Relaxed structures: InBSF4

In InBSF4, every F atom was replaced by H, Cl or Br. Each began in the structure of InBSF4, and the atoms and the lattice relaxed within its symmetry.

InBSH4 (F-43m), held on the lattice of InBSF4, relaxed in PBEsol (Quantum ESPRESSO):
{"group": "F-43m", "cell": {"a": 7.041}, "sites": [["B", "4d", 0.25, 0.25, 0.75], ["H", "16e", 0.1478, 0.1478, 0.8522], ["In", "4c", 0.25, 0.25, 0.25], ["S", "4b", 0, 0, 0.5]]}
